Relaxed structures: PbAt2

A uniaxial stress strained PbAt2 along [11-20]. Positive strain is tensile. The atoms and the rest of the lattice relaxed, so that the only stress is the imposed one.

PbAt2 (P63mc), relaxed in LDA (CP2K):
{"group": "P6_3mc", "cell": {"a": 4.508, "c": 14.169}, "sites": [["At", "2a", 0, 0, 0.1379], ["At", "2b", "1/3", "2/3", 0.3622], ["Pb", "2b", "1/3", "2/3", 0.9999]]}

PbAt2 (P63mc), -1.2% uniaxial strain along [11-20], relaxed in r2SCAN+rVV10 (our DFT code):
{"group": "Cmc2_1", "cell": {"a": 4.553, "b": 8.01, "c": 14.59}, "sites": [["At", "4a", 0, 0.0041, 0.364], ["At", "4a", 0, 0.3335, 0.136], ["Pb", "4a", 0, 0.3353, 0.5]]}

PbAt2 (P63mc), -1.2% uniaxial strain along [11-20], relaxed in LDA (CP2K):
{"group": "Cmc2_1", "cell": {"a": 4.453, "b": 7.835, "c": 14.225}, "sites": [["At", "4a", 0, 0.0041, 0.362], ["At", "4a", 0, 0.3334, 0.1379], ["Pb", "4a", 0, 0.3353, 0.5001]]}

PbAt2 (P63mc), +1.2% uniaxial strain along [11-20], relaxed in r2SCAN+rVV10 (our DFT code):
{"group": "Cmc2_1", "cell": {"a": 4.664, "b": 7.952, "c": 14.482}, "sites": [["At", "4a", 0, 0.0043, 0.3644], ["At", "4a", 0, 0.3333, 0.6356], ["Pb", "4a", 0, 0.3312, 0]]}

PbAt2 (P63mc), +1.2% uniaxial strain along [11-20], relaxed in rVV10 (our DFT code):
{"group": "Cmc2_1", "cell": {"a": 4.718, "b": 8.033, "c": 14.358}, "sites": [["At", "4a", 0, 0.0046, 0.3605], ["At", "4a", 0, 0.3326, 0.6393], ["Pb", "4a", 0, 0.3315, 0.0001]]}

PbAt2 (P63mc), +1.2% uniaxial strain along [11-20], relaxed in LDA (CP2K):
{"group": "Cmc2_1", "cell": {"a": 4.561, "b": 7.778, "c": 14.113}, "sites": [["At", "4a", 0, 0.0041, 0.3623], ["At", "4a", 0, 0.3332, 0.6376], ["Pb", "4a", 0, 0.3314, 0.0001]]}

PbAt2 (P63mc), +2.4% uniaxial strain along [11-20], relaxed in r2SCAN+rVV10 (our DFT code):
{"group": "Cmc2_1", "cell": {"a": 4.719, "b": 7.921, "c": 14.425}, "sites": [["At", "4a", 0, 0.0085, 0.3646], ["At", "4a", 0, 0.3333, 0.6354], ["Pb", "4a", 0, 0.3291, 0]]}

PbAt2 (P63mc), +2.4% uniaxial strain along [11-20], relaxed in rVV10 (our DFT code):
{"group": "Cmc2_1", "cell": {"a": 4.774, "b": 8.01, "c": 14.286}, "sites": [["At", "4a", 0, 0.009, 0.3607], ["At", "4a", 0, 0.3332, 0.6393], ["Pb", "4a", 0, 0.329, 0.0001]]}

PbAt2 (P63mc), +2.4% uniaxial strain along [11-20], relaxed in LDA (CP2K):
{"group": "Cmc2_1", "cell": {"a": 4.615, "b": 7.749, "c": 14.054}, "sites": [["At", "4a", 0, 0.0084, 0.3624], ["At", "4a", 0, 0.3333, 0.6375], ["Pb", "4a", 0, 0.3292, 0.0001]]}

PbAt2 (P63mc), +2.4% uniaxial strain along [11-20], other dimensions held, relaxed in r2SCAN+rVV10 (our DFT code):
{"group": "Cmc2_1", "cell": {"a": 4.719, "b": 7.982, "c": 14.537}, "sites": [["At", "4a", 0, 0.0064, 0.3659], ["At", "4a", 0, 0.3334, 0.6341], ["Pb", "4a", 0, 0.3302, 0]]}

PbAt2 (P63mc), +2.4% uniaxial strain along [11-20], other dimensions held, relaxed in rVV10 (our DFT code):
{"group": "Cmc2_1", "cell": {"a": 4.774, "b": 8.075, "c": 14.401}, "sites": [["At", "4a", 0, 0.0062, 0.3619], ["At", "4a", 0, 0.3331, 0.638], ["Pb", "4a", 0, 0.3305, 0.0001]]}

PbAt2 (P63mc), +2.4% uniaxial strain along [11-20], other dimensions held, relaxed in LDA (CP2K):
{"group": "Cmc2_1", "cell": {"a": 4.615, "b": 7.807, "c": 14.169}, "sites": [["At", "4a", 0, 0.0063, 0.3637], ["At", "4a", 0, 0.3333, 0.6362], ["Pb", "4a", 0, 0.3303, 0.0001]]}
